Relaxed structures from a DFT study of an adlayer of CH2CHCH2 on Al/Co-terminated CoAl(110)

They can include metastable forms and reference structures, such as a clean host or a free molecule. Learned potentials proposed many of the starting structures, and made any amorphous part.

A slab (Al32C3Co32H5), relaxed in rev-vdW-DF2 with the first 32 atoms held:
72
Lattice="9.8332 0 0 -3.2777 9.2708 0 0 0 25" pbc="T T F"
Al 0 0 6
Co 2.458 0 6
Al 4.917 0 6
Co 7.375 0 6
Co -0.819 2.318 6
Al 1.639 2.318 6
Co 4.097 2.318 6
Al 6.555 2.318 6
Al -1.639 4.635 6
Co 0.819 4.635 6
Al 3.278 4.635 6
Co 5.736 4.635 6
Co -2.458 6.953 6
Al 0 6.953 6
Co 2.458 6.953 6
Al 4.917 6.953 6
Co 0.819 1.159 8.007
Al 3.278 1.159 8.007
Co 5.736 1.159 8.007
Al 8.194 1.159 8.007
Al 0 3.477 8.007
Co 2.458 3.477 8.007
Al 4.917 3.477 8.007
Co 7.375 3.477 8.007
Co -0.819 5.794 8.007
Al 1.639 5.794 8.007
Co 4.097 5.794 8.007
Al 6.555 5.794 8.007
Al -1.639 8.112 8.007
Co 0.819 8.112 8.007
Al 3.278 8.112 8.007
Co 5.736 8.112 8.007
Co 2.469 0.001 9.999
Al 4.92 0.003 10.035
Co 7.365 0.011 10.002
Al 1.632 2.323 10.004
Co 4.117 2.307 10.021
Al 6.553 2.313 10.037
Co 9 2.324 10.004
Co 0.807 4.641 9.995
Al 3.263 4.645 10.006
Co 5.742 4.625 10.004
Al 8.187 4.625 10.046
Co -2.446 6.944 9.994
Al 4.926 6.948 9.996
Al 0.003 6.957 10.025
Co 2.453 6.962 9.99
Al -3.263 9.263 10.008
Co 0.835 1.161 11.934
Co 2.438 3.479 11.924
Co 4.11 5.809 11.922
Co 5.753 8.083 11.922
Al 8.266 1.087 12.047
Co -0.809 5.808 11.957
Co 0.843 8.117 11.967
Al 3.328 8.077 12.05
Al 3.241 1.19 12.087
Co 7.333 3.38 12.059
Al 0.002 3.473 12.12
Al 4.845 3.542 12.058
Al 1.653 5.789 12.135
Al 6.561 5.793 12.108
Al -1.638 8.12 12.138
Co 5.717 1.151 12.16
C 6.203 2.717 13.763
C 4.839 0.659 14.025
H 7.182 3.214 14.014
C 6.134 1.288 14.07
H 5.377 3.304 14.219
H 3.983 1.27 14.358
H 1.483 8.896 14.381
H 6.998 0.776 14.509

A slab (Al32C3Co32H5), relaxed in rev-vdW-DF2 with the first 32 atoms held:
72
Lattice="9.8332 0 0 -3.2777 9.2708 0 0 0 25" pbc="T T F"
Al 0 0 6
Co 2.458 0 6
Al 4.917 0 6
Co 7.375 0 6
Co -0.819 2.318 6
Al 1.639 2.318 6
Co 4.097 2.318 6
Al 6.555 2.318 6
Al -1.639 4.635 6
Co 0.819 4.635 6
Al 3.278 4.635 6
Co 5.736 4.635 6
Co -2.458 6.953 6
Al 0 6.953 6
Co 2.458 6.953 6
Al 4.917 6.953 6
Co 0.819 1.159 8.007
Al 3.278 1.159 8.007
Co 5.736 1.159 8.007
Al 8.194 1.159 8.007
Al 0 3.477 8.007
Co 2.458 3.477 8.007
Al 4.917 3.477 8.007
Co 7.375 3.477 8.007
Co -0.819 5.794 8.007
Al 1.639 5.794 8.007
Co 4.097 5.794 8.007
Al 6.555 5.794 8.007
Al -1.639 8.112 8.007
Co 0.819 8.112 8.007
Al 3.278 8.112 8.007
Co 5.736 8.112 8.007
Co 2.447 0.01 10.003
Co 7.385 0 9.996
Co -0.808 2.305 10
Co 4.083 2.326 10
Al 6.553 2.317 10.006
Co 0.83 4.63 9.988
Co 5.73 4.636 9.994
Al 8.184 4.642 10.01
Co 2.464 6.946 9.994
Al 0.002 6.951 10
Al 4.917 6.953 10.015
Co 7.37 6.958 9.988
Al 1.652 9.264 10.017
Al 0.006 0.003 10.052
Al 1.638 2.316 10.059
Al 3.277 4.633 10.05
Co 5.763 1.173 11.936
Co 7.363 3.458 11.928
Co -0.802 5.812 11.924
Co 0.818 8.072 11.928
Co 5.726 8.083 11.948
Al -0.052 3.525 12.024
Co 4.121 5.815 11.955
Al 3.34 1.101 12.051
Co 0.845 1.167 12.125
Al 8.211 1.158 12.121
Co 2.439 3.445 12.081
Al 4.918 3.477 12.116
Al 1.653 5.776 12.122
Al 6.578 5.778 12.138
Al -1.633 8.091 12.089
Al 3.266 8.122 12.14
C 1.825 1.83 14.007
C 0.524 1.235 14.141
C 2.084 3.27 14.076
H 2.678 1.189 14.289
H -0.275 1.889 14.513
H 1.24 3.849 14.479
H 0.475 0.231 14.572
H 3.01 3.543 14.596

A slab (Al32C3Co32H5), relaxed in rev-vdW-DF2 with the first 32 atoms held:
72
Lattice="9.8332 0 0 -3.2777 9.2708 0 0 0 25" pbc="T T F"
Al 0 0 6
Co 2.458 0 6
Al 4.917 0 6
Co 7.375 0 6
Co -0.819 2.318 6
Al 1.639 2.318 6
Co 4.097 2.318 6
Al 6.555 2.318 6
Al -1.639 4.635 6
Co 0.819 4.635 6
Al 3.278 4.635 6
Co 5.736 4.635 6
Co -2.458 6.953 6
Al 0 6.953 6
Co 2.458 6.953 6
Al 4.917 6.953 6
Co 0.819 1.159 8.007
Al 3.278 1.159 8.007
Co 5.736 1.159 8.007
Al 8.194 1.159 8.007
Al 0 3.477 8.007
Co 2.458 3.477 8.007
Al 4.917 3.477 8.007
Co 7.375 3.477 8.007
Co -0.819 5.794 8.007
Al 1.639 5.794 8.007
Co 4.097 5.794 8.007
Al 6.555 5.794 8.007
Al -1.639 8.112 8.007
Co 0.819 8.112 8.007
Al 3.278 8.112 8.007
Co 5.736 8.112 8.007
Co 2.445 0.011 10
Co -0.811 2.31 9.987
Co 4.083 2.325 10.004
Al 6.558 2.316 9.999
Co 0.835 4.63 10
Co 5.73 4.638 9.988
Al 8.185 4.643 10.01
Co 2.462 6.944 9.995
Al 0 6.956 10.006
Al 4.917 6.954 10.015
Co 7.371 6.959 9.994
Al 1.649 9.261 10.017
Co 4.106 9.268 9.994
Al 0.002 0.002 10.05
Al 1.64 2.32 10.059
Al 3.277 4.629 10.052
Co 5.773 1.174 11.928
Co 7.364 3.455 11.924
Co -0.807 5.812 11.928
Co 4.121 5.814 11.947
Co 0.814 8.082 11.937
Al -0.064 3.509 12.023
Co 5.724 8.084 11.955
Al 3.353 1.121 12.052
Co 0.844 1.191 12.08
Al 8.216 1.152 12.122
Co 2.46 3.452 12.125
Al 4.939 3.478 12.088
Al 1.644 5.779 12.12
Al 6.578 5.779 12.138
Al -1.64 8.113 12.118
Al 3.264 8.119 12.14
C 2.166 2.335 14.01
C 0.895 1.608 14.071
C 2.288 3.761 14.139
H 3.055 1.748 14.298
H 0.065 2.211 14.47
H 1.402 4.295 14.506
H 0.946 0.647 14.597
H 3.216 4.149 14.567

A slab (Al32C3Co32H5), relaxed in rev-vdW-DF2 with the first 32 atoms held:
72
Lattice="9.8332 0 0 -3.2777 9.2708 0 0 0 25" pbc="T T F"
Al 0 0 6
Co 2.458 0 6
Al 4.917 0 6
Co 7.375 0 6
Co -0.819 2.318 6
Al 1.639 2.318 6
Co 4.097 2.318 6
Al 6.555 2.318 6
Al -1.639 4.635 6
Co 0.819 4.635 6
Al 3.278 4.635 6
Co 5.736 4.635 6
Co -2.458 6.953 6
Al 0 6.953 6
Co 2.458 6.953 6
Al 4.917 6.953 6
Co 0.819 1.159 8.007
Al 3.278 1.159 8.007
Co 5.736 1.159 8.007
Al 8.194 1.159 8.007
Al 0 3.477 8.007
Co 2.458 3.477 8.007
Al 4.917 3.477 8.007
Co 7.375 3.477 8.007
Co -0.819 5.794 8.007
Al 1.639 5.794 8.007
Co 4.097 5.794 8.007
Al 6.555 5.794 8.007
Al -1.639 8.112 8.007
Co 0.819 8.112 8.007
Al 3.278 8.112 8.007
Co 5.736 8.112 8.007
Co 7.368 0.003 9.988
Al 9.824 0.007 10.01
Al 1.638 2.321 10.006
Co 4.1 2.309 9.995
Al 6.556 2.318 10.015
Co 9.01 2.324 9.994
Co 0.806 4.647 10
Al 3.288 4.626 10.017
Co 5.744 4.632 9.994
Co -2.45 6.945 9.988
Co 2.444 6.961 10.003
Al 4.919 6.952 9.999
Co -0.804 9.265 10
Al -1.637 4.637 10.051
Al 0.001 6.955 10.059
Al 1.638 9.264 10.053
Co 0.833 1.176 11.928
Co 5.761 1.179 11.947
Co 2.453 3.447 11.936
Co 4.134 5.81 11.928
Co 5.724 8.09 11.924
Co 7.362 3.447 11.955
Al -1.703 8.145 12.022
Al 3.284 1.144 12.12
Al 8.218 1.143 12.138
Al -0.001 3.476 12.117
Al 4.902 3.484 12.141
Co -0.797 5.822 12.082
Al 1.715 5.756 12.051
Al 6.577 5.787 12.122
Co 0.819 8.088 12.126
Al 3.299 8.114 12.089
C 0.523 6.95 14.008
C -0.746 6.221 14.075
C 0.647 8.375 14.14
H 1.413 6.362 14.29
H -1.576 6.822 14.477
H -0.238 8.909 14.509
H -0.69 5.26 14.597
H 1.576 8.76 14.571

A slab (Al32C3Co32H5), relaxed in rev-vdW-DF2 with the first 32 atoms held:
72
Lattice="9.8332 0 0 -3.2777 9.2708 0 0 0 25" pbc="T T F"
Al 0 0 6
Co 2.458 0 6
Al 4.917 0 6
Co 7.375 0 6
Co -0.819 2.318 6
Al 1.639 2.318 6
Co 4.097 2.318 6
Al 6.555 2.318 6
Al -1.639 4.635 6
Co 0.819 4.635 6
Al 3.278 4.635 6
Co 5.736 4.635 6
Co -2.458 6.953 6
Al 0 6.953 6
Co 2.458 6.953 6
Al 4.917 6.953 6
Co 0.819 1.159 8.007
Al 3.278 1.159 8.007
Co 5.736 1.159 8.007
Al 8.194 1.159 8.007
Al 0 3.477 8.007
Co 2.458 3.477 8.007
Al 4.917 3.477 8.007
Co 7.375 3.477 8.007
Co -0.819 5.794 8.007
Al 1.639 5.794 8.007
Co 4.097 5.794 8.007
Al 6.555 5.794 8.007
Al -1.639 8.112 8.007
Co 0.819 8.112 8.007
Al 3.278 8.112 8.007
Co 5.736 8.112 8.007
Co 7.365 0.005 9.987
Al 1.642 2.318 10.005
Co 4.112 2.309 10
Co 9.003 2.33 10
Co 0.81 4.635 9.996
Al 3.265 4.642 10.017
Co 5.748 4.624 10.003
Co -2.453 6.948 9.989
Al 0 6.953 10.015
Co 2.453 6.96 9.994
Al 4.915 6.955 10
Al -3.267 9.264 10.01
Co -0.813 9.269 9.994
Al 4.917 0.002 10.05
Al 6.557 2.319 10.059
Al 8.188 4.632 10.053
Co 0.831 1.177 11.928
Co 2.431 3.461 11.937
Co -0.809 5.823 11.948
Co 4.1 5.834 11.928
Co 5.719 8.094 11.924
Al 8.247 1.109 12.022
Co 0.796 8.09 11.954
Al 3.277 1.158 12.116
Co 5.755 1.188 12.08
Al -0.017 3.476 12.121
Al 4.854 3.534 12.051
Co 7.349 3.467 12.125
Al 1.651 5.784 12.14
Al 6.55 5.814 12.09
Al -1.661 8.128 12.137
Al 3.264 8.129 12.122
C 6.369 2.795 14.006
C 6.114 1.354 14.074
C 7.668 3.394 14.141
H 5.514 3.433 14.289
H 6.961 0.777 14.474
H 8.469 2.741 14.513
H 5.191 1.078 14.596
H 7.714 4.397 14.573

A slab (Al32C6Co32H10), relaxed in rev-vdW-DF2 with the first 32 atoms held:
80
Lattice="9.8332 0 0 -3.2777 9.2708 0 0 0 25" pbc="T T F"
Al 0 0 6
Co 2.458 0 6
Al 4.917 0 6
Co 7.375 0 6
Co -0.819 2.318 6
Al 1.639 2.318 6
Co 4.097 2.318 6
Al 6.555 2.318 6
Al -1.639 4.635 6
Co 0.819 4.635 6
Al 3.278 4.635 6
Co 5.736 4.635 6
Co -2.458 6.953 6
Al 0 6.953 6
Co 2.458 6.953 6
Al 4.917 6.953 6
Co 0.819 1.159 8.007
Al 3.278 1.159 8.007
Co 5.736 1.159 8.007
Al 8.194 1.159 8.007
Al 0 3.477 8.007
Co 2.458 3.477 8.007
Al 4.917 3.477 8.007
Co 7.375 3.477 8.007
Co -0.819 5.794 8.007
Al 1.639 5.794 8.007
Co 4.097 5.794 8.007
Al 6.555 5.794 8.007
Al -1.639 8.112 8.007
Co 0.819 8.112 8.007
Al 3.278 8.112 8.007
Co 5.736 8.112 8.007
Al -0.002 0.006 10.041
Co 2.448 0.016 9.992
Al 4.919 0.001 10.002
Co -0.818 2.312 9.992
Al 1.643 2.314 10.035
Co 4.093 2.317 9.991
Al 6.542 2.32 10.041
Al -1.641 4.641 10.041
Al 3.28 4.636 10.002
Co 5.748 4.626 10.001
Co 0.809 4.651 9.991
Co -2.457 6.947 9.992
Al 0.004 6.949 10.035
Co 2.454 6.952 9.992
Al 4.904 6.956 10.041
Co 4.11 9.262 10.001
Co 5.691 1.12 11.948
Co 2.469 3.524 11.93
Co 4.052 5.755 11.948
Co 0.831 8.159 11.931
Al 8.121 1.214 12.032
Al 0.04 3.467 11.974
Al 6.482 5.85 12.03
Al -1.599 8.101 11.974
Co 0.776 1.16 12.114
Al 3.248 1.179 12.122
Al 4.916 3.459 12.122
Co 7.399 3.521 12.063
Co -0.864 5.794 12.114
Al 1.609 5.814 12.123
Al 3.279 8.095 12.123
Co 5.763 8.159 12.063
C -0.168 0.521 13.975
C 7.79 3.698 14.042
C 8.005 5.149 13.971
C 6.178 8.339 14.038
C 1.12 1.143 14.123
C -0.538 5.767 14.124
H 8.791 1.122 14.278
H 7.133 5.755 14.27
H 7.059 7.815 14.445
H 1.929 0.508 14.509
H 1.154 2.152 14.543
H 8.665 3.171 14.456
H 0.267 5.129 14.514
H -0.503 6.776 14.546
H 6.886 3.394 14.584
H 5.28 8.028 14.585

A slab (Al32C6Co32H10), relaxed in rev-vdW-DF2 with the first 32 atoms held:
80
Lattice="9.8332 0 0 -3.2777 9.2708 0 0 0 25" pbc="T T F"
Al 0 0 6
Co 2.458 0 6
Al 4.917 0 6
Co 7.375 0 6
Co -0.819 2.318 6
Al 1.639 2.318 6
Co 4.097 2.318 6
Al 6.555 2.318 6
Al -1.639 4.635 6
Co 0.819 4.635 6
Al 3.278 4.635 6
Co 5.736 4.635 6
Co -2.458 6.953 6
Al 0 6.953 6
Co 2.458 6.953 6
Al 4.917 6.953 6
Co 0.819 1.159 8.007
Al 3.278 1.159 8.007
Co 5.736 1.159 8.007
Al 8.194 1.159 8.007
Al 0 3.477 8.007
Co 2.458 3.477 8.007
Al 4.917 3.477 8.007
Co 7.375 3.477 8.007
Co -0.819 5.794 8.007
Al 1.639 5.794 8.007
Co 4.097 5.794 8.007
Al 6.555 5.794 8.007
Al -1.639 8.112 8.007
Co 0.819 8.112 8.007
Al 3.278 8.112 8.007
Co 5.736 8.112 8.007
Co 2.463 0.001 9.991
Al 4.913 0.004 10.036
Co 7.374 0.006 9.992
Al 1.637 2.317 10.002
Co 4.108 2.303 9.991
Al 6.558 2.312 10.041
Co 9.001 2.327 10.001
Al -1.625 4.633 10.041
Co 0.824 4.637 9.991
Al 3.274 4.64 10.036
Co 5.735 4.641 9.992
Co 2.469 6.938 9.991
Al 4.919 6.948 10.041
Al -0.002 6.953 10.002
Co 7.363 6.963 10.001
Al -3.264 9.268 10.041
Co 0.866 1.199 11.948
Co 2.448 3.429 11.931
Co -0.773 5.834 11.948
Co 0.809 8.065 11.931
Al 8.269 1.105 12.03
Al 4.877 3.487 11.975
Al 6.63 5.741 12.03
Al 3.238 8.123 11.974
Al 3.308 1.139 12.123
Co 5.782 1.16 12.114
Co 7.35 3.434 12.063
Al 0 3.495 12.122
Al 1.669 5.774 12.123
Co 4.143 5.795 12.114
Al -1.638 8.13 12.122
Co 5.711 8.069 12.063
C 6.75 1.814 13.97
C 6.952 3.267 14.041
C 5.109 6.449 13.97
C 5.313 7.901 14.04
C 5.467 1.184 14.126
C 3.825 5.82 14.125
H 7.629 1.217 14.268
H 5.988 5.851 14.269
H 6.07 3.787 14.45
H 4.432 8.423 14.449
H 5.444 0.175 14.547
H 4.657 1.813 14.518
H 3.801 4.811 14.547
H 3.016 6.45 14.517
H 7.851 3.581 14.584
H 6.213 8.214 14.584

A slab (Al32C6Co32H10), relaxed in rev-vdW-DF2 with the first 32 atoms held:
80
Lattice="9.8332 0 0 -3.2777 9.2708 0 0 0 25" pbc="T T F"
Al 0 0 6
Co 2.458 0 6
Al 4.917 0 6
Co 7.375 0 6
Co -0.819 2.318 6
Al 1.639 2.318 6
Co 4.097 2.318 6
Al 6.555 2.318 6
Al -1.639 4.635 6
Co 0.819 4.635 6
Al 3.278 4.635 6
Co 5.736 4.635 6
Co -2.458 6.953 6
Al 0 6.953 6
Co 2.458 6.953 6
Al 4.917 6.953 6
Co 0.819 1.159 8.007
Al 3.278 1.159 8.007
Co 5.736 1.159 8.007
Al 8.194 1.159 8.007
Al 0 3.477 8.007
Co 2.458 3.477 8.007
Al 4.917 3.477 8.007
Co 7.375 3.477 8.007
Co -0.819 5.794 8.007
Al 1.639 5.794 8.007
Co 4.097 5.794 8.007
Al 6.555 5.794 8.007
Al -1.639 8.112 8.007
Co 0.819 8.112 8.007
Al 3.278 8.112 8.007
Co 5.736 8.112 8.007
Co 2.458 0 9.993
Al 4.909 0.004 10.04
Co 7.375 0 10.006
Al 1.635 2.318 10.002
Co 4.105 2.305 10.003
Al 6.547 2.318 10.043
Co 9 2.33 9.99
Al -1.63 4.633 10.035
Co 0.819 4.635 9.989
Al 3.268 4.638 10.035
Co 5.736 4.636 9.979
Co 2.472 6.941 9.99
Al 0.004 6.953 10.002
Al 4.924 6.953 10.043
Co 7.367 6.966 10.002
Al -3.27 9.267 10.04
Co 0.843 1.203 11.938
Co 2.426 3.436 11.939
Co -0.788 5.835 11.939
Co 0.795 8.068 11.938
Al 8.242 1.143 11.997
Al 4.852 3.526 12.01
Al 6.619 5.746 12.009
Al 3.23 8.128 11.996
Al 3.29 1.146 12.125
Co 5.759 1.174 12.119
Co 7.329 3.443 12.063
Al -0.017 3.498 12.12
Al 1.655 5.772 12.119
Co 4.141 5.828 12.063
Al -1.652 8.125 12.125
Co 5.713 8.096 12.118
C 6.689 1.734 13.99
C 6.975 3.176 14.043
C 4.482 6.098 14.044
C 4.777 7.538 13.99
C 5.371 1.184 14.126
C 6.099 8.08 14.127
H 7.53 1.086 14.291
H 3.942 8.192 14.291
H 5.271 0.177 14.54
H 4.592 1.864 14.498
H 6.132 3.748 14.463
H 5.32 5.52 14.467
H 6.874 7.396 14.497
H 6.204 9.087 14.542
H 7.895 3.438 14.58
H 3.558 5.844 14.578

A slab (Al32C6Co32H10), relaxed in rev-vdW-DF2 with the first 32 atoms held:
80
Lattice="9.8332 0 0 -3.2777 9.2708 0 0 0 25" pbc="T T F"
Al 0 0 6
Co 2.458 0 6
Al 4.917 0 6
Co 7.375 0 6
Co -0.819 2.318 6
Al 1.639 2.318 6
Co 4.097 2.318 6
Al 6.555 2.318 6
Al -1.639 4.635 6
Co 0.819 4.635 6
Al 3.278 4.635 6
Co 5.736 4.635 6
Co -2.458 6.953 6
Al 0 6.953 6
Co 2.458 6.953 6
Al 4.917 6.953 6
Co 0.819 1.159 8.007
Al 3.278 1.159 8.007
Co 5.736 1.159 8.007
Al 8.194 1.159 8.007
Al 0 3.477 8.007
Co 2.458 3.477 8.007
Al 4.917 3.477 8.007
Co 7.375 3.477 8.007
Co -0.819 5.794 8.007
Al 1.639 5.794 8.007
Co 4.097 5.794 8.007
Al 6.555 5.794 8.007
Al -1.639 8.112 8.007
Co 0.819 8.112 8.007
Al 3.278 8.112 8.007
Co 5.736 8.112 8.007
Co 2.458 0 9.989
Al 4.907 0.002 10.035
Co 7.375 0 9.979
Al 1.642 2.318 10.002
Co 4.111 2.306 9.99
Al 6.563 2.318 10.043
Co 9.006 2.33 10.002
Al -1.632 4.631 10.04
Co 0.819 4.635 9.993
Al 3.27 4.639 10.04
Co 5.736 4.636 10.006
Co 2.466 6.941 10.002
Al -0.004 6.953 10.002
Al 4.909 6.953 10.043
Co 7.361 6.965 9.99
Al -3.269 9.268 10.035
Co 0.851 1.199 11.939
Co 2.434 3.433 11.938
Co -0.795 5.838 11.938
Co 0.787 8.072 11.939
Al 8.258 1.11 12.01
Al 4.868 3.493 11.997
Al 6.604 5.778 11.997
Al 3.214 8.161 12.009
Al 3.293 1.137 12.119
Co 5.779 1.191 12.063
Al -0.013 3.49 12.125
Co 7.351 3.459 12.119
Al 1.652 5.781 12.125
Co 4.12 5.811 12.118
Al -1.656 8.134 12.119
Co 5.692 8.079 12.063
C 6.114 1.458 14.046
C 6.41 2.897 13.99
C 5.057 6.371 13.989
C 5.351 7.811 14.045
C 7.733 3.438 14.128
C 3.736 5.827 14.127
H 5.575 3.553 14.29
H 5.894 5.718 14.288
H 6.949 0.879 14.47
H 8.507 2.753 14.499
H 7.838 4.444 14.544
H 3.632 4.821 14.542
H 2.961 6.51 14.499
H 4.514 8.389 14.468
H 5.187 1.206 14.576
H 6.276 8.065 14.577

A slab (Al32C9Co32H15), relaxed in rev-vdW-DF2 with the first 32 atoms held:
88
Lattice="9.8332 0 0 -3.2777 9.2708 0 0 0 25" pbc="T T F"
Al 0 0 6
Co 2.458 0 6
Al 4.917 0 6
Co 7.375 0 6
Co -0.819 2.318 6
Al 1.639 2.318 6
Co 4.097 2.318 6
Al 6.555 2.318 6
Al -1.639 4.635 6
Co 0.819 4.635 6
Al 3.278 4.635 6
Co 5.736 4.635 6
Co -2.458 6.953 6
Al 0 6.953 6
Co 2.458 6.953 6
Al 4.917 6.953 6
Co 0.819 1.159 8.007
Al 3.278 1.159 8.007
Co 5.736 1.159 8.007
Al 8.194 1.159 8.007
Al 0 3.477 8.007
Co 2.458 3.477 8.007
Al 4.917 3.477 8.007
Co 7.375 3.477 8.007
Co -0.819 5.794 8.007
Al 1.639 5.794 8.007
Co 4.097 5.794 8.007
Al 6.555 5.794 8.007
Al -1.639 8.112 8.007
Co 0.819 8.112 8.007
Al 3.278 8.112 8.007
Co 5.736 8.112 8.007
Al 4.912 -0.001 10.049
Co 7.376 0.001 9.984
Al 1.644 2.321 9.99
Co 4.111 2.305 9.987
Al 6.563 2.32 10.038
Co 9.006 2.329 10.007
Co 0.798 4.65 10.002
Al 3.274 4.626 10.03
Co 5.743 4.63 10.017
Co 2.452 6.948 9.993
Al 0.006 6.956 10.033
Al 4.92 6.952 10.034
Co 7.368 6.955 9.99
Al -3.273 9.268 10.021
Co -0.793 9.261 9.987
Al -1.63 4.625 10.064
Co 0.88 1.194 11.912
Co 2.432 3.407 11.938
Al 8.271 1.104 12
Co 5.793 1.191 12.044
Al 4.857 3.495 12.019
Al 1.712 5.729 12.031
Al 6.626 5.768 11.995
Al 3.251 8.138 11.959
Al -1.671 8.162 11.977
Al 3.306 1.138 12.108
Co 7.353 3.402 12.143
Al -0.002 3.476 12.113
Co 4.126 5.823 12.063
Co -0.787 5.87 12.056
Co 0.842 8.061 12.123
Co 5.729 8.073 12.108
C 5.434 6.847 13.949
C 5.793 1.731 14.01
C 6.521 3.019 14.04
C -0.879 6.435 13.992
C 0.492 6.95 13.98
C 7.951 3.022 14.073
C 4.145 6.154 14.05
C 0.792 8.342 14.131
C 5.578 8.273 14.115
H 6.309 6.241 14.241
H 8.434 2.064 14.325
H 1.267 6.232 14.297
H -1.589 7.204 14.35
H 6.366 0.929 14.507
H 4.796 1.792 14.471
H 6 3.885 14.47
H 3.355 6.79 14.481
H 1.771 8.598 14.541
H 4.701 8.79 14.527
H -0.007 8.982 14.528
H 8.457 3.851 14.572
H 4.171 5.193 14.579
H -1.017 5.527 14.592
H 6.509 8.641 14.557

A slab (Al32C9Co32H15), relaxed in rev-vdW-DF2 with the first 32 atoms held:
88
Lattice="9.8332 0 0 -3.2777 9.2708 0 0 0 25" pbc="T T F"
Al 0 0 6
Co 2.458 0 6
Al 4.917 0 6
Co 7.375 0 6
Co -0.819 2.318 6
Al 1.639 2.318 6
Co 4.097 2.318 6
Al 6.555 2.318 6
Al -1.639 4.635 6
Co 0.819 4.635 6
Al 3.278 4.635 6
Co 5.736 4.635 6
Co -2.458 6.953 6
Al 0 6.953 6
Co 2.458 6.953 6
Al 4.917 6.953 6
Co 0.819 1.159 8.007
Al 3.278 1.159 8.007
Co 5.736 1.159 8.007
Al 8.194 1.159 8.007
Al 0 3.477 8.007
Co 2.458 3.477 8.007
Al 4.917 3.477 8.007
Co 7.375 3.477 8.007
Co -0.819 5.794 8.007
Al 1.639 5.794 8.007
Co 4.097 5.794 8.007
Al 6.555 5.794 8.007
Al -1.639 8.112 8.007
Co 0.819 8.112 8.007
Al 3.278 8.112 8.007
Co 5.736 8.112 8.007
Co 2.444 0.01 9.991
Co -0.812 2.323 9.994
Co 4.082 2.332 10.004
Al 6.56 2.312 10.021
Co 0.815 4.634 10.01
Al 3.273 4.631 10.041
Co 5.736 4.626 9.995
Al 8.193 4.628 10.034
Co 2.484 6.944 9.985
Al 0.007 6.958 10.026
Co 7.371 6.961 9.996
Al -3.276 9.263 10.033
Al 1.638 9.265 9.988
Co 4.111 9.251 9.989
Al 1.657 2.318 10.061
Al 4.918 6.961 10.056
Co 5.717 1.088 11.912
Co 0.878 8.158 11.933
Al 8.15 1.169 11.964
Al 0.066 3.42 12.02
Al 4.98 3.401 12.021
Al 6.523 5.815 11.967
Al 1.6 5.862 12.003
Al -1.551 8.053 12.024
Co 0.807 1.111 12.051
Al 3.283 1.144 12.089
Co 2.504 3.539 12.145
Co 7.411 3.476 12.113
Co -0.85 5.742 12.052
Co 4.1 5.742 12.055
Al 3.313 8.092 12.121
Co 5.794 8.15 12.131
C 0.639 0.874 14.04
C -1.421 4.102 13.954
C 3.446 4.071 14.031
C 3.99 5.433 14.046
C -1.237 5.558 14.029
C -3.076 8.749 13.992
C 7.133 3.462 14.12
C 2.039 3.837 14.115
C 5.382 8.374 14.117
H -0.546 3.505 14.258
H -2.324 8.011 14.314
H 4.107 3.262 14.378
H 1.442 4.712 14.41
H -2.126 6.059 14.447
H 4.694 9.167 14.444
H 1.622 0.996 14.516
H -0.099 1.532 14.528
H 7.119 2.449 14.532
H 6.339 4.088 14.544
H 4.979 5.497 14.521
H 3.312 6.162 14.518
H 1.706 2.921 14.6
H -0.348 5.887 14.583
H 5.16 7.419 14.59

A slab (Al32C9Co32H15), relaxed in rev-vdW-DF2 with the first 32 atoms held:
88
Lattice="9.8332 0 0 -3.2777 9.2708 0 0 0 25" pbc="T T F"
Al 0 0 6
Co 2.458 0 6
Al 4.917 0 6
Co 7.375 0 6
Co -0.819 2.318 6
Al 1.639 2.318 6
Co 4.097 2.318 6
Al 6.555 2.318 6
Al -1.639 4.635 6
Co 0.819 4.635 6
Al 3.278 4.635 6
Co 5.736 4.635 6
Co -2.458 6.953 6
Al 0 6.953 6
Co 2.458 6.953 6
Al 4.917 6.953 6
Co 0.819 1.159 8.007
Al 3.278 1.159 8.007
Co 5.736 1.159 8.007
Al 8.194 1.159 8.007
Al 0 3.477 8.007
Co 2.458 3.477 8.007
Al 4.917 3.477 8.007
Co 7.375 3.477 8.007
Co -0.819 5.794 8.007
Al 1.639 5.794 8.007
Co 4.097 5.794 8.007
Al 6.555 5.794 8.007
Al -1.639 8.112 8.007
Co 0.819 8.112 8.007
Al 3.278 8.112 8.007
Co 5.736 8.112 8.007
Co 2.444 0.008 9.989
Co -0.811 2.323 9.993
Co 4.082 2.332 10.003
Al 6.56 2.313 10.022
Co 0.816 4.633 10.009
Al 3.274 4.631 10.041
Co 5.736 4.627 9.997
Al 8.193 4.629 10.037
Co 2.483 6.943 9.984
Al 0.007 6.957 10.026
Co 7.371 6.96 9.998
Al 1.637 9.264 9.986
Co 4.11 9.251 9.99
Al 6.556 9.262 10.034
Al 1.657 2.317 10.06
Al 4.918 6.961 10.057
Co 5.713 1.087 11.909
Co 0.878 8.157 11.931
Co 0.805 1.108 12.049
Al 8.148 1.172 11.963
Al 0.068 3.42 12.018
Al 4.981 3.399 12.021
Al 6.523 5.816 11.971
Al 1.603 5.86 12.001
Al -1.552 8.054 12.027
Al 3.28 1.142 12.088
Co 2.503 3.533 12.142
Co 7.413 3.479 12.117
Co -0.844 5.745 12.057
Co 4.101 5.741 12.057
Al 3.312 8.091 12.12
Co 5.793 8.157 12.134
C 0.657 0.831 14.038
C -1.4 4.102 13.957
C 3.478 4.083 14.023
C -1.186 5.553 14.038
C 6.701 8.727 14.008
C 7.141 3.489 14.125
C 2.084 3.788 14.123
C 3.974 5.461 14.05
C 5.303 8.442 14.103
H -0.536 3.484 14.253
H 7.937 0.016 14.395
H 4.175 3.296 14.35
H 1.454 4.632 14.439
H -2.433 7.954 14.361
H 1.647 0.904 14.51
H -0.042 1.53 14.528
H 7.108 2.478 14.543
H 6.361 4.135 14.546
H 4.959 5.559 14.528
H -2.06 6.071 14.47
H 3.267 6.163 14.519
H 1.799 2.851 14.599
H -0.283 5.863 14.58
H 5.004 7.516 14.59
